Relaxed structures from a DFT study of Li on Al's site next to interstitial H in AlN (P63mc)

They can include metastable forms and reference structures, such as a clean host or a free molecule. Learned potentials proposed many of the starting structures, and made any amorphous part.

A periodic cell (Al149HLiN150, charge +1, net moment 2 μB), relaxed in DD-r2SCAN (23.6% exact exchange):
301
Lattice="15.468 0 0 -7.734 13.3956 0 0 0 14.8518" pbc="T T T"
Al 0.017 1.797 0.002
Al 3.095 1.788 0
Al 6.176 1.784 0
Al 9.212 1.824 0.022
Al 12.44 1.83 0.035
Al -1.537 4.48 0.002
Al 1.548 4.467 0
Al 4.636 4.464 0
Al 7.721 4.474 0.001
Al 10.824 4.473 0.002
Al -3.094 7.148 0
Al 0 7.146 0.001
Al 3.085 7.137 0
Al 6.188 7.131 0.001
Al 9.281 7.146 -0.001
Al 4.637 9.747 0.022
Al -4.638 9.823 0
Al 7.738 9.818 0.002
Al -6.171 12.505 0.002
Al -3.093 12.503 0.001
Al 6.257 12.539 0.035
H 2.905 12.395 1.027
N -0.004 1.785 1.893
N 3.091 1.787 1.891
N 6.187 1.785 1.892
N 9.278 1.784 1.894
N 12.375 1.785 1.902
N -1.549 4.464 1.891
N 1.545 4.464 1.891
N 4.638 4.465 1.89
N 7.732 4.465 1.89
N 10.826 4.462 1.892
N -3.096 7.143 1.89
N -0.002 7.141 1.893
N 3.091 7.146 1.892
N 6.185 7.144 1.89
N 9.278 7.144 1.89
N -4.643 9.824 1.89
N -1.548 9.824 1.892
N 1.545 9.825 1.9
N 4.636 9.824 1.894
N 7.729 9.825 1.892
N -6.19 12.503 1.891
N -3.098 12.504 1.893
N -0.001 12.502 1.9
N 6.186 12.506 1.902
N 3.089 12.501 2.016
Al 1.549 0.894 2.479
Al 4.637 0.893 2.477
Al 7.724 0.887 2.487
Al 10.823 0.932 2.511
Al 13.927 0.897 2.501
Al 0.001 3.575 2.479
Al 3.092 3.572 2.476
Al 6.183 3.572 2.476
Al 9.276 3.581 2.483
Al 12.375 3.584 2.487
Al 1.544 6.25 2.477
Al 4.637 6.249 2.476
Al -1.549 6.254 2.477
Al 7.733 6.252 2.477
Al 10.826 6.254 2.476
Al -3.095 8.931 2.474
Al -0.006 8.925 2.475
Al 3.082 8.927 2.487
Al 6.191 8.923 2.483
Al 9.282 8.929 2.476
Al -4.64 11.608 2.477
Al -1.555 11.609 2.475
Al 1.496 11.582 2.525
Al 4.671 11.587 2.511
Al 7.744 11.605 2.487
N 1.544 0.893 4.367
N 4.638 0.893 4.366
N 7.733 0.893 4.375
N 10.826 0.892 4.384
N 13.918 0.892 4.382
N -0.002 3.572 4.367
N 3.091 3.572 4.366
N 6.185 3.572 4.365
N 9.279 3.569 4.37
N 12.372 3.57 4.373
N -1.55 6.25 4.366
N 1.545 6.251 4.366
N 4.638 6.251 4.365
N 7.732 6.251 4.366
N 10.825 6.25 4.365
N -3.097 8.93 4.365
N -0.002 8.929 4.368
N 3.092 8.932 4.375
N 6.183 8.932 4.37
N 9.278 8.93 4.365
N -4.644 11.609 4.366
N -1.55 11.61 4.368
N 1.54 11.607 4.398
N 4.638 11.61 4.384
N 7.73 11.61 4.373
Al 0.004 1.789 4.957
Al 3.093 1.787 4.952
Al 6.181 1.788 4.952
Al 9.274 1.788 4.967
Al 12.374 1.789 4.97
Al -1.546 4.467 4.954
Al 1.546 4.466 4.952
Al 4.638 4.465 4.951
Al 7.729 4.466 4.952
Al 10.825 4.469 4.954
Al -3.096 7.145 4.951
Al -0.003 7.143 4.951
Al 3.091 7.14 4.952
Al 6.185 7.141 4.952
Al 9.279 7.144 4.951
Al -4.642 9.823 4.951
Al -1.551 9.822 4.95
Al 1.54 9.815 4.966
Al 4.638 9.818 4.967
Al 7.734 9.821 4.954
Al -6.186 12.504 4.954
Al -3.097 12.503 4.951
Al -0.012 12.503 4.966
Al 3.088 12.501 4.978
Al 6.189 12.502 4.97
N 0.001 1.788 6.844
N 3.092 1.787 6.842
N 6.183 1.787 6.841
N -1.547 4.466 6.842
N 1.545 4.465 6.842
N 4.638 4.465 6.841
N 7.731 4.466 6.84
N 10.825 4.467 6.842
N -3.096 7.145 6.841
N -0.002 7.143 6.841
N 3.092 7.142 6.841
N 6.185 7.143 6.84
N 9.279 7.144 6.841
N -4.642 9.823 6.841
N -1.55 9.823 6.84
N 7.734 9.822 6.842
N -6.188 12.504 6.842
N -3.096 12.503 6.841
N 9.28 1.786 6.856
N 12.37 1.786 6.858
N 1.543 9.822 6.853
N 4.639 9.825 6.856
N -0.004 12.502 6.853
N 3.093 12.503 6.864
N 6.184 12.501 6.858
Al 1.548 0.894 7.427
Al 4.637 0.893 7.426
Al 7.724 0.894 7.426
Al 10.824 0.894 7.442
Al 13.926 0.897 7.425
Al 0 3.575 7.427
Al 3.092 3.572 7.426
Al 6.183 3.573 7.425
Al 9.278 3.579 7.424
Al 12.373 3.581 7.425
Al 4.638 6.249 7.425
Al -1.549 6.253 7.425
Al 1.544 6.25 7.426
Al 7.733 6.252 7.424
Al 10.826 6.255 7.426
Al -3.096 8.93 7.426
Al -0.007 8.927 7.427
Al 3.089 8.923 7.426
Al 6.191 8.926 7.424
Al 9.282 8.929 7.426
Al -4.64 11.609 7.425
Al -1.554 11.606 7.427
Al 1.54 11.607 7.435
Al 4.639 11.608 7.442
Al 7.74 11.606 7.425
N 1.547 0.893 9.318
N 4.637 0.892 9.316
N 7.725 0.894 9.312
N 10.825 0.892 9.347
N 13.927 0.897 9.313
N -0.001 3.574 9.318
N 3.092 3.572 9.317
N 6.185 3.573 9.316
N 9.278 3.581 9.313
N 12.374 3.581 9.314
N -1.549 6.254 9.316
N 1.544 6.251 9.316
N 4.639 6.25 9.316
N 7.734 6.252 9.315
N 10.827 6.254 9.317
N -3.095 8.931 9.317
N -0.006 8.929 9.315
N 3.089 8.924 9.312
N 6.192 8.926 9.313
N 9.281 8.93 9.317
N -4.64 11.609 9.316
N -1.552 11.607 9.315
N 1.545 11.61 9.331
N 4.637 11.609 9.347
N 7.74 11.606 9.314
Al 0.007 1.791 9.9
Al 3.094 1.787 9.9
Al 6.179 1.788 9.9
Al 9.259 1.8 9.878
Al 12.388 1.8 9.878
Al -1.544 4.472 9.899
Al 1.547 4.466 9.9
Al 4.638 4.465 9.9
Al 7.728 4.469 9.897
Al 10.825 4.471 9.898
Al -3.094 7.147 9.9
Al -0.002 7.144 9.901
Al 3.09 7.138 9.9
Al 6.187 7.139 9.897
Al 9.28 7.145 9.9
Al -4.64 9.823 9.9
Al -1.55 9.823 9.903
Al 1.541 9.813 9.895
Al 4.64 9.8 9.878
Al 7.737 9.82 9.898
Al -6.181 12.503 9.899
Al -3.096 12.502 9.901
Al -0.013 12.504 9.895
Al 3.082 12.497 9.908
Al 6.205 12.509 9.878
N 0.002 1.789 11.793
N 3.092 1.787 11.791
N 6.182 1.788 11.792
N 9.259 1.802 11.769
N 12.391 1.801 11.772
N -1.544 4.47 11.791
N 1.546 4.465 11.791
N 4.638 4.465 11.792
N 7.728 4.468 11.789
N 10.826 4.466 11.792
N -3.095 7.145 11.792
N -0.001 7.143 11.791
N 3.092 7.14 11.792
N 6.186 7.139 11.789
N 9.279 7.144 11.792
N -4.641 9.824 11.792
N -1.546 9.825 11.795
N 1.545 9.809 11.778
N 4.642 9.798 11.769
N 7.732 9.823 11.792
N -6.183 12.504 11.791
N -3.097 12.504 11.791
N -0.015 12.51 11.778
N 6.208 12.511 11.771
N 3.094 12.504 11.855
Al 10.822 0.942 12.241
Al 4.679 11.581 12.241
Al 1.551 0.894 12.374
Al 4.637 0.893 12.375
Al 7.722 0.892 12.372
Al 13.93 0.899 12.366
Al 0.002 3.577 12.374
Al 3.092 3.572 12.375
Al 6.182 3.573 12.375
Al 9.272 3.586 12.368
Al 12.379 3.588 12.368
Al 1.544 6.25 12.375
Al 4.638 6.248 12.375
Al -1.547 6.256 12.375
Al 7.733 6.252 12.373
Al 10.827 6.256 12.375
Al -3.093 8.932 12.377
Al -0.004 8.925 12.382
Al 3.085 8.922 12.372
Al 6.194 8.917 12.368
Al 9.284 8.93 12.375
Al -4.637 11.609 12.375
Al -1.554 11.611 12.382
Al 1.489 11.577 12.382
Al 7.749 11.608 12.368
Li 3.118 12.517 14.009
N 10.832 1.133 14.17
N 4.85 11.495 14.17
N 1.5 11.584 14.236
N 1.547 0.893 14.267
N 4.635 0.893 14.267
N 7.727 0.893 14.266
N 13.926 0.897 14.266
N -0.001 3.574 14.267
N 3.091 3.572 14.267
N 6.184 3.572 14.268
N 9.274 3.585 14.263
N 12.378 3.583 14.264
N 1.543 6.248 14.267
N -1.548 6.254 14.267
N 4.637 6.251 14.268
N 7.734 6.253 14.265
N 10.827 6.253 14.267
N -3.094 8.931 14.268
N -0.001 8.923 14.272
N 3.089 8.926 14.266
N 6.194 8.92 14.263
N 9.281 8.931 14.267
N -4.64 11.609 14.267
N -1.555 11.614 14.272
N 7.744 11.609 14.264
Al -1.544 9.826 14.85
Al 1.543 9.85 14.849
Al 0.02 12.488 14.849

A periodic cell (Al149HLiN150, net moment 1 μB), relaxed in DD-r2SCAN (23.6% exact exchange):
301
Lattice="15.468 0 0 -7.734 13.3956 0 0 0 14.8518" pbc="T T T"
Al 3.089 1.788 0
Al 6.181 1.798 0.001
Al -1.546 4.464 0.001
Al 1.545 4.461 0
Al 4.637 4.464 0.001
Al 7.729 4.471 0.003
Al -3.095 7.143 -0.001
Al -0.002 7.131 0.001
Al 3.101 7.134 0.001
Al 6.19 7.138 0.003
Al 9.28 7.144 -0.001
Al -4.642 9.824 -0.001
Al -1.548 9.823 0.002
Al 1.558 9.751 0.025
Al -6.189 12.505 0.001
Al -3.107 12.508 0.001
Al -0.058 12.549 0.025
H 3.188 12.557 1.051
N -0.002 1.785 1.892
N 3.093 1.787 1.892
N 6.186 1.787 1.894
N 9.275 1.792 1.899
N 12.372 1.787 1.895
N -1.544 4.468 1.893
N 1.546 4.465 1.892
N 4.638 4.464 1.892
N 7.729 4.468 1.895
N 10.827 4.466 1.892
N -3.092 7.146 1.891
N 0.001 7.145 1.892
N 3.093 7.144 1.894
N 6.186 7.139 1.895
N 9.281 7.145 1.892
N -4.639 9.825 1.891
N -1.543 9.826 1.893
N 1.55 9.822 1.899
N 4.642 9.816 1.899
N 7.734 9.823 1.892
N -6.184 12.504 1.893
N -3.093 12.504 1.892
N 0 12.507 1.899
N 6.187 12.501 1.895
N 3.091 12.501 2.052
Al 1.544 0.894 2.474
Al 4.638 0.896 2.477
Al 7.735 0.905 2.486
Al 10.825 0.942 2.504
Al 13.917 0.891 2.472
Al -0.001 3.57 2.474
Al 3.092 3.572 2.476
Al 6.185 3.575 2.477
Al 9.277 3.58 2.474
Al 12.376 3.574 2.47
Al 1.548 6.248 2.477
Al 4.641 6.249 2.477
Al -1.548 6.251 2.476
Al 7.734 6.252 2.477
Al 10.827 6.252 2.473
Al -3.095 8.93 2.475
Al -0.004 8.924 2.483
Al 3.104 8.926 2.486
Al 6.191 8.924 2.474
Al 9.281 8.931 2.473
Al -4.642 11.61 2.476
Al -1.555 11.61 2.483
Al 1.512 11.59 2.513
Al 4.681 11.583 2.504
Al 7.737 11.611 2.47
N 1.547 0.894 4.366
N 4.639 0.893 4.367
N 7.733 0.893 4.376
N 10.826 0.899 4.387
N 13.92 0.893 4.369
N 0 3.573 4.366
N 3.093 3.572 4.367
N 6.186 3.573 4.368
N 9.279 3.574 4.368
N 12.375 3.574 4.365
N -1.546 6.253 4.367
N 1.546 6.251 4.367
N 4.64 6.251 4.368
N 7.735 6.252 4.368
N 10.828 6.253 4.365
N -3.092 8.932 4.366
N 0.002 8.932 4.371
N 3.093 8.931 4.376
N 6.188 8.929 4.368
N 9.282 8.931 4.365
N -4.639 11.61 4.367
N -1.545 11.611 4.371
N 1.543 11.608 4.387
N 4.644 11.605 4.387
N 7.735 11.61 4.365
Al 0 1.786 4.948
Al -1.547 4.466 4.949
Al 10.828 4.467 4.948
Al 9.282 7.145 4.95
Al 7.736 9.824 4.948
Al -6.187 12.503 4.949
Al 3.092 1.786 4.951
Al 6.183 1.789 4.953
Al 9.278 1.793 4.961
Al 12.378 1.791 4.957
Al 1.546 4.464 4.951
Al 4.639 4.465 4.952
Al 7.733 4.467 4.951
Al -3.094 7.145 4.95
Al 0 7.142 4.953
Al 3.093 7.141 4.953
Al 6.188 7.143 4.951
Al -4.641 9.824 4.95
Al -1.548 9.823 4.954
Al 1.547 9.82 4.967
Al 4.644 9.819 4.961
Al -3.096 12.504 4.953
Al -0.003 12.506 4.967
Al 3.097 12.505 4.966
Al 6.192 12.504 4.957
N 0.001 1.787 6.839
N 3.093 1.786 6.841
N 6.184 1.788 6.841
N 9.28 1.788 6.849
N 12.374 1.788 6.846
N -1.546 4.466 6.839
N 1.546 4.465 6.841
N 4.639 4.465 6.842
N 7.732 4.466 6.841
N 10.828 4.468 6.838
N -3.094 7.145 6.841
N 0 7.144 6.842
N 3.093 7.141 6.841
N 6.187 7.143 6.841
N 9.281 7.145 6.841
N -4.64 9.824 6.841
N -1.548 9.823 6.842
N 4.642 9.822 6.849
N 7.736 9.823 6.838
N -6.186 12.503 6.839
N -3.095 12.504 6.842
N 6.188 12.503 6.846
N 1.546 9.825 6.855
N 0 12.502 6.855
N 3.093 12.503 6.852
Al 1.546 0.893 7.425
Al 4.638 0.894 7.427
Al 7.73 0.899 7.425
Al 10.829 0.895 7.433
Al 13.924 0.895 7.425
Al -0.001 3.572 7.425
Al 3.092 3.572 7.426
Al 6.186 3.574 7.426
Al 9.281 3.578 7.425
Al 12.374 3.576 7.425
Al 1.546 6.249 7.427
Al -1.548 6.25 7.426
Al 4.641 6.25 7.426
Al 7.734 6.252 7.425
Al 10.827 6.252 7.426
Al -3.096 8.93 7.427
Al -0.004 8.927 7.426
Al 3.096 8.925 7.425
Al 6.192 8.928 7.425
Al 9.281 8.93 7.426
Al -4.642 11.61 7.426
Al -1.552 11.608 7.426
Al 1.55 11.612 7.44
Al 4.642 11.61 7.433
Al 7.737 11.608 7.425
N 1.546 0.893 9.316
N 4.638 0.894 9.317
N 7.728 0.898 9.31
N 10.828 0.893 9.325
N 13.924 0.895 9.31
N -0.001 3.572 9.316
N 3.092 3.572 9.317
N 6.186 3.574 9.316
N 9.281 3.578 9.312
N 12.373 3.577 9.312
N -1.548 6.251 9.316
N 1.546 6.25 9.317
N 4.641 6.25 9.316
N 7.735 6.252 9.315
N 10.827 6.252 9.317
N -3.095 8.93 9.318
N -0.005 8.927 9.315
N 3.095 8.923 9.31
N 6.192 8.928 9.312
N 9.281 8.93 9.317
N -4.641 11.609 9.316
N -1.553 11.607 9.315
N 1.551 11.612 9.341
N 4.64 11.61 9.325
N 7.738 11.607 9.312
Al -0.001 1.786 9.903
Al 3.091 1.786 9.902
Al 6.183 1.79 9.901
Al 9.276 1.794 9.893
Al 12.381 1.792 9.895
Al -1.548 4.465 9.902
Al 1.545 4.463 9.902
Al 4.639 4.465 9.901
Al 7.734 4.467 9.901
Al 10.827 4.466 9.904
Al -3.095 7.144 9.902
Al -0.002 7.14 9.901
Al 3.094 7.14 9.901
Al 6.189 7.144 9.901
Al 9.28 7.145 9.902
Al -4.642 9.824 9.902
Al -1.55 9.822 9.901
Al 1.548 9.808 9.882
Al 4.644 9.816 9.893
Al 7.734 9.824 9.904
Al -6.188 12.503 9.902
Al -3.099 12.504 9.901
Al -0.013 12.512 9.882
Al 3.106 12.51 9.924
Al 6.195 12.506 9.895
N 0 1.787 11.792
N 3.091 1.786 11.792
N 6.182 1.789 11.792
N 9.263 1.8 11.771
N 12.387 1.798 11.773
N -1.545 4.468 11.791
N 1.545 4.464 11.792
N 4.638 4.464 11.791
N 7.73 4.469 11.79
N 10.827 4.465 11.794
N -3.093 7.145 11.793
N -0.001 7.141 11.792
N 3.093 7.139 11.792
N 6.188 7.14 11.79
N 9.281 7.145 11.793
N -4.64 9.824 11.793
N -1.546 9.825 11.794
N 1.546 9.804 11.771
N 4.643 9.802 11.771
N 7.733 9.824 11.794
N -6.185 12.503 11.791
N -3.097 12.504 11.792
N -0.018 12.512 11.771
N 3.1 12.507 11.844
N 6.203 12.508 11.773
Al 1.525 11.597 12.259
Al 1.544 0.893 12.378
Al 4.637 0.896 12.377
Al 7.732 0.903 12.372
Al 13.918 0.892 12.378
Al 10.825 0.953 12.38
Al -0.002 3.57 12.378
Al 3.092 3.572 12.376
Al 6.185 3.576 12.376
Al 9.275 3.578 12.383
Al 12.377 3.574 12.384
Al -1.548 6.249 12.377
Al 1.547 6.248 12.377
Al 4.642 6.249 12.376
Al 7.733 6.252 12.379
Al 10.827 6.251 12.379
Al -3.096 8.93 12.378
Al -0.003 8.923 12.371
Al 3.101 8.925 12.372
Al 6.189 8.924 12.383
Al 9.279 8.931 12.379
Al -4.644 11.61 12.377
Al -1.555 11.612 12.371
Al 4.69 11.578 12.38
Al 7.737 11.612 12.384
Li 3.139 12.53 14.09
N 10.81 1.003 14.221
N 1.335 11.488 14.172
N 4.726 11.54 14.221
N 1.546 0.895 14.269
N 4.638 0.896 14.27
N 7.726 0.905 14.266
N 13.918 0.892 14.267
N 0.001 3.572 14.269
N 3.092 3.572 14.268
N 6.182 3.577 14.268
N 9.264 3.592 14.271
N 12.384 3.585 14.272
N 1.548 6.249 14.27
N 4.642 6.245 14.268
N -1.546 6.253 14.268
N 7.734 6.252 14.269
N 10.828 6.254 14.269
N -3.092 8.932 14.269
N -0.003 8.922 14.266
N 3.099 8.918 14.266
N 6.196 8.907 14.271
N 9.283 8.93 14.269
N -4.639 11.61 14.268
N -1.557 11.612 14.266
N 7.749 11.612 14.272
Al -0.01 1.781 14.85
Al 9.298 1.792 14.845
Al 12.348 1.773 14.839
Al 10.827 4.462 14.847
Al 4.653 9.836 14.845
Al 7.73 9.825 14.847
Al 6.162 12.487 14.839

A periodic cell (Al149HLiN150, charge -1), relaxed in DD-r2SCAN (23.6% exact exchange):
301
Lattice="15.468 0 0 -7.734 13.3956 0 0 0 14.8518" pbc="T T T"
Al 3.092 1.788 0
Al -1.544 4.467 0.001
Al 1.547 4.465 0
Al 4.637 4.465 0
Al 7.729 4.467 0.001
Al -3.093 7.144 -0.001
Al -0.001 7.14 0.001
Al 6.185 7.14 0.001
Al 9.278 7.144 -0.001
Al -4.642 9.825 -0.001
Al -6.185 12.505 0.001
Al -3.098 12.505 0.001
H 3.094 12.501 1.069
N 0 1.787 1.894
N 3.092 1.788 1.893
N 6.184 1.787 1.894
N 9.275 1.791 1.896
N 12.377 1.791 1.896
N -1.543 4.468 1.895
N 1.547 4.464 1.893
N 4.637 4.464 1.893
N 7.728 4.468 1.895
N 10.826 4.466 1.892
N -3.094 7.144 1.892
N -0.001 7.139 1.895
N 3.092 7.142 1.894
N 6.186 7.139 1.895
N 9.279 7.144 1.892
N -4.642 9.824 1.892
N -1.549 9.824 1.892
N 1.543 9.818 1.896
N 4.641 9.818 1.897
N 7.733 9.824 1.892
N -6.184 12.506 1.895
N -3.1 12.506 1.895
N -0.007 12.504 1.897
N 6.192 12.504 1.897
N 3.092 12.503 2.074
Al 1.545 0.895 2.474
Al 4.639 0.895 2.474
Al 7.734 0.892 2.471
Al 10.826 0.939 2.494
Al 13.918 0.892 2.471
Al 0 3.572 2.474
Al 3.092 3.572 2.476
Al 6.185 3.572 2.474
Al 9.276 3.574 2.469
Al 12.377 3.574 2.469
Al -1.548 6.251 2.475
Al 1.547 6.251 2.474
Al 4.638 6.251 2.475
Al 7.732 6.251 2.475
Al 10.826 6.251 2.472
Al -3.094 8.931 2.472
Al -0.001 8.927 2.469
Al 3.092 8.932 2.471
Al 6.186 8.927 2.469
Al 9.279 8.931 2.472
Al -4.642 11.61 2.475
Al -1.552 11.612 2.469
Al 1.505 11.587 2.495
Al 4.679 11.587 2.495
Al 7.736 11.612 2.469
N 1.547 0.894 4.367
N 4.638 0.894 4.367
N 7.732 0.894 4.369
N 10.826 0.901 4.382
N 13.921 0.894 4.369
N 0 3.573 4.367
N 3.092 3.572 4.368
N 6.185 3.573 4.367
N 9.278 3.575 4.366
N 12.374 3.575 4.366
N -1.549 6.252 4.368
N 1.545 6.25 4.367
N 4.639 6.25 4.367
N 7.734 6.252 4.368
N 10.826 6.253 4.365
N -3.096 8.93 4.365
N -0.003 8.929 4.366
N 3.092 8.93 4.369
N 6.187 8.929 4.366
N 9.28 8.93 4.365
N -4.642 11.609 4.368
N -1.551 11.61 4.366
N 1.538 11.606 4.382
N 4.646 11.606 4.382
N 7.735 11.61 4.366
Al -0.001 1.787 4.948
Al 6.185 1.786 4.948
Al -1.548 4.466 4.949
Al 7.732 4.466 4.949
Al 10.826 4.466 4.947
Al -3.096 7.145 4.949
Al -0.002 7.144 4.949
Al 3.092 7.144 4.948
Al 6.186 7.144 4.949
Al 9.28 7.145 4.949
Al -4.642 9.823 4.949
Al -1.549 9.823 4.947
Al 7.733 9.823 4.947
Al -6.188 12.503 4.949
Al -3.096 12.503 4.949
Al 3.092 1.786 4.951
Al 9.277 1.789 4.954
Al 12.376 1.789 4.954
Al 1.545 4.465 4.951
Al 4.639 4.465 4.951
Al 1.544 9.82 4.954
Al 4.64 9.82 4.954
Al -0.005 12.504 4.954
Al 3.092 12.503 4.952
Al 6.19 12.504 4.954
N 0.001 1.788 6.839
N 3.092 1.787 6.842
N 6.184 1.788 6.839
N 9.279 1.788 6.844
N 12.374 1.788 6.844
N -1.547 4.466 6.84
N 1.546 4.465 6.842
N 4.639 4.465 6.842
N 7.732 4.466 6.84
N 10.826 4.467 6.838
N -3.095 7.145 6.841
N -0.002 7.143 6.84
N 3.092 7.142 6.839
N 6.186 7.143 6.84
N 9.28 7.145 6.841
N -4.642 9.823 6.841
N -1.55 9.823 6.838
N 1.544 9.822 6.844
N 4.64 9.822 6.844
N 7.734 9.823 6.838
N -6.188 12.503 6.84
N -3.096 12.503 6.84
N -0.003 12.503 6.844
N 3.092 12.503 6.84
N 6.188 12.503 6.844
Al 1.545 0.893 7.426
Al 4.639 0.893 7.426
Al 7.731 0.894 7.424
Al 10.826 0.891 7.429
Al 13.922 0.894 7.424
Al -0.002 3.572 7.426
Al 3.092 3.572 7.427
Al 6.186 3.572 7.426
Al 9.28 3.574 7.425
Al 12.373 3.574 7.425
Al -1.548 6.251 7.426
Al 1.545 6.252 7.426
Al 4.639 6.252 7.426
Al 7.733 6.251 7.426
Al 10.826 6.251 7.427
Al -3.095 8.931 7.427
Al -0.003 8.93 7.425
Al 3.092 8.928 7.424
Al 6.188 8.93 7.425
Al 9.279 8.931 7.427
Al -4.642 11.61 7.426
Al -1.55 11.608 7.425
Al 1.547 11.611 7.429
Al 4.637 11.611 7.429
Al 7.734 11.608 7.425
N 1.546 0.893 9.316
N 4.638 0.893 9.316
N 7.729 0.895 9.307
N 10.826 0.89 9.318
N 13.924 0.895 9.307
N -0.001 3.573 9.316
N 3.092 3.572 9.317
N 6.186 3.573 9.315
N 9.28 3.576 9.311
N 12.373 3.576 9.311
N -1.549 6.252 9.316
N 1.545 6.251 9.316
N 4.639 6.251 9.316
N 7.733 6.252 9.316
N 10.826 6.252 9.318
N -3.095 8.931 9.318
N -0.005 8.929 9.311
N 3.092 8.926 9.307
N 6.19 8.929 9.311
N 9.28 8.931 9.318
N -4.642 11.609 9.316
N -1.552 11.607 9.311
N 1.548 11.611 9.318
N 4.636 11.611 9.318
N 7.736 11.607 9.311
Al -0.002 1.786 9.903
Al 3.092 1.786 9.903
Al 6.187 1.786 9.903
Al 9.276 1.787 9.897
Al 12.376 1.787 9.897
Al -1.549 4.465 9.903
Al 1.545 4.466 9.903
Al 4.64 4.466 9.903
Al 7.734 4.465 9.903
Al 10.826 4.464 9.905
Al -3.095 7.144 9.904
Al -0.002 7.146 9.903
Al 3.092 7.146 9.903
Al 6.186 7.146 9.903
Al 9.279 7.144 9.904
Al -4.642 9.824 9.904
Al -1.547 9.825 9.905
Al 1.546 9.821 9.896
Al 4.638 9.821 9.896
Al 7.731 9.825 9.905
Al -6.189 12.502 9.903
Al -3.094 12.502 9.903
Al -0.004 12.505 9.896
Al 3.092 12.503 9.934
Al 6.188 12.505 9.896
N 0.002 1.788 11.792
N 3.092 1.787 11.792
N 6.182 1.788 11.791
N 9.265 1.796 11.771
N 12.387 1.796 11.771
N -1.546 4.468 11.791
N 1.546 4.465 11.792
N 4.639 4.465 11.792
N 7.73 4.468 11.791
N 10.826 4.464 11.795
N -3.095 7.145 11.794
N -0.002 7.141 11.791
N 3.092 7.141 11.791
N 6.187 7.141 11.791
N 9.279 7.145 11.794
N -4.642 9.824 11.794
N -1.547 9.824 11.795
N 1.544 9.806 11.771
N 4.641 9.807 11.771
N 7.732 9.824 11.795
N -6.186 12.504 11.791
N -3.098 12.504 11.791
N -0.017 12.51 11.771
N 3.092 12.503 11.829
N 6.201 12.51 11.771
Al 1.545 0.893 12.379
Al 4.64 0.893 12.379
Al 7.736 0.891 12.378
Al 10.826 0.93 12.389
Al 13.916 0.891 12.378
Al -0.002 3.572 12.379
Al 3.092 3.572 12.377
Al 6.186 3.572 12.379
Al 9.276 3.569 12.386
Al 12.376 3.569 12.386
Al 10.826 6.249 12.381
Al -1.547 6.251 12.38
Al 1.546 6.252 12.379
Al 4.639 6.252 12.379
Al 7.731 6.251 12.38
Al -3.093 8.932 12.381
Al 0.003 8.93 12.386
Al 3.092 8.935 12.378
Al 6.182 8.93 12.386
Al 9.277 8.932 12.381
Al -4.642 11.611 12.38
Al -1.547 11.614 12.386
Al 1.514 11.591 12.389
Al 4.671 11.592 12.389
Al 7.731 11.614 12.386
N 10.826 1.022 14.22
N 1.434 11.546 14.22
N 4.75 11.546 14.221
Li 3.092 12.503 14.176
N 1.549 0.897 14.27
N 4.636 0.897 14.27
N 7.726 0.897 14.267
N 13.926 0.897 14.267
N 0.003 3.574 14.27
N 3.092 3.572 14.268
N 6.181 3.574 14.27
N 9.263 3.591 14.273
N 12.389 3.591 14.273
N 1.547 6.247 14.27
N 4.638 6.247 14.27
N -1.547 6.251 14.27
N 7.731 6.251 14.27
N 10.826 6.253 14.271
N -3.096 8.93 14.271
N -0.01 8.907 14.273
N 3.092 8.923 14.267
N 6.194 8.907 14.273
N 9.28 8.93 14.271
N -4.642 11.611 14.27
N -1.572 11.614 14.273
N 7.757 11.614 14.273
Al 9.3 1.776 14.837
Al 12.352 1.776 14.837
Al 10.826 4.457 14.846
Al -1.541 9.828 14.846
Al 1.544 9.847 14.837
Al 4.64 9.847 14.837
Al 7.726 9.828 14.846
Al 0.018 12.49 14.837
Al 6.167 12.49 14.837
Al -0.006 1.784 14.85
Al 6.19 1.784 14.85
Al 3.092 7.15 14.85
